Relaxed structures: Fm-3m Ag(111) on R-3m NaLuS2(0001)

7 cells of Ag(111) on 4 of NaLuS2(0001), with [12-3] along [1-210]; the film is strained by +1.2% and +1.2% in the plane and −0.7% along its normal. The learned potential PET-MAD placed the film on the substrate, for up to three pairs of terminations. DFT then relaxed up to 6 Å on each side of the interface, with the rest of the substrate held and the rest of the film rigid, and the same atoms of each slab alone.

The interface (Ag35Lu12Na12S24), relaxed in r2SCAN+rVV10:
83
Lattice="-7.7297 0 0 3.8648 -6.6941 0 0 0 44.8" pbc="T T F"
Na -1.958 -3.361 7.036
Na -3.891 -0.014 7.036
S -3.872 -4.465 8.447
S 0.003 -4.46 8.405
S -5.805 -1.118 8.447
S -1.93 -1.113 8.405
Lu -1.957 -5.589 9.932
Lu 1.946 -5.572 9.903
Lu -3.889 -2.242 9.932
Lu 0.013 -2.224 9.903
S 0.012 -6.685 11.4
S 1.918 -3.354 11.406
S -1.921 -3.338 11.4
S -0.014 -0.007 11.406
Na -3.865 -4.463 13.182
Na 0 -4.463 13.182
Na -5.797 -1.116 13.182
Na -1.932 -1.116 13.182
S -1.932 -5.578 14.973
S 1.932 -5.578 14.973
S -3.865 -2.231 14.973
S 0 -2.231 14.973
Lu -1.932 -3.347 16.451
Lu 1.932 -3.347 16.451
Lu -3.865 0 16.451
Lu 0 0 16.451
S -3.865 -4.463 17.929
S 0 -4.463 17.929
S -5.797 -1.116 17.929
S -1.932 -1.116 17.929
Na -1.932 -5.578 19.72
Na 1.932 -5.578 19.72
Na -3.865 -2.231 19.72
Na 0 -2.231 19.72
S -3.86 -6.692 21.516
S -1.936 -3.351 21.535
S -5.791 -3.346 21.518
S -3.869 -0.003 21.536
Lu -3.883 -4.477 23.008
Lu 0.022 -4.451 23.005
Lu -5.819 -1.129 23.009
Lu -1.911 -1.104 23.002
S -1.944 -5.591 24.472
S 1.952 -5.568 24.485
S -3.883 -2.243 24.467
S 0.013 -2.223 24.481
Na -1.936 -3.341 25.869
Na -3.841 -0.007 25.863
Ag 1.687 -5.155 28.309
Ag -5.466 -2.257 28.315
Ag 0.031 -0.367 28.301
Ag -3.295 -4.194 28.43
Ag -0.48 -3.23 28.434
Ag -2.718 -1.339 28.422
Ag -1.1 -6.07 28.46
Ag -2.75 -5.784 30.722
Ag 0.054 -4.827 30.721
Ag -4.96 -3.858 30.686
Ag -2.165 -2.917 30.728
Ag 0.6 -1.931 30.689
Ag -4.384 -1.008 30.713
Ag -1.61 -0.033 30.685
Ag 0.584 -6.424 33.022
Ag -4.385 -5.468 33.022
Ag -1.625 -4.512 33.022
Ag 1.136 -3.555 33.022
Ag -3.833 -2.599 33.022
Ag -1.073 -1.643 33.022
Ag -6.042 -0.686 33.022
Ag -1.072 -6.109 35.351
Ag 1.688 -5.153 35.351
Ag -3.281 -4.197 35.351
Ag -0.52 -3.24 35.351
Ag -5.489 -2.284 35.351
Ag -2.728 -1.328 35.351
Ag 0.032 -0.371 35.351
Ag -2.729 -5.787 37.687
Ag 0.031 -4.831 37.687
Ag -4.938 -3.875 37.687
Ag -2.177 -2.918 37.687
Ag 0.583 -1.962 37.687
Ag -4.386 -1.006 37.687
Ag -1.625 -0.049 37.687

The strained slab of Fm-3m Ag(111) alone (Ag35), relaxed in r2SCAN+rVV10:
35
Lattice="-7.7297 0 0 3.8648 -6.6941 0 0 0 22.4" pbc="T T F"
Ag -1.07 -6.097 6.54
Ag 1.693 -5.143 6.541
Ag -3.278 -4.185 6.539
Ag -0.512 -3.23 6.54
Ag -5.485 -2.271 6.54
Ag -2.724 -1.317 6.54
Ag 0.036 -0.361 6.54
Ag -2.727 -5.78 8.875
Ag 0.038 -4.826 8.874
Ag -4.936 -3.865 8.873
Ag -2.17 -2.912 8.874
Ag 0.589 -1.952 8.874
Ag -4.38 -1.001 8.873
Ag -1.619 -0.041 8.873
Ag 0.586 -6.418 11.195
Ag -4.383 -5.461 11.195
Ag -1.623 -4.505 11.195
Ag 1.138 -3.549 11.195
Ag -3.831 -2.592 11.195
Ag -1.07 -1.636 11.195
Ag -6.039 -0.68 11.195
Ag -1.07 -6.102 13.524
Ag 1.691 -5.146 13.524
Ag -3.278 -4.19 13.524
Ag -0.518 -3.233 13.524
Ag -5.487 -2.277 13.524
Ag -2.726 -1.321 13.524
Ag 0.034 -0.365 13.524
Ag -2.727 -5.78 15.861
Ag 0.033 -4.824 15.861
Ag -4.936 -3.868 15.861
Ag -2.175 -2.912 15.861
Ag 0.585 -1.955 15.861
Ag -4.384 -0.999 15.861
Ag -1.623 -0.043 15.861
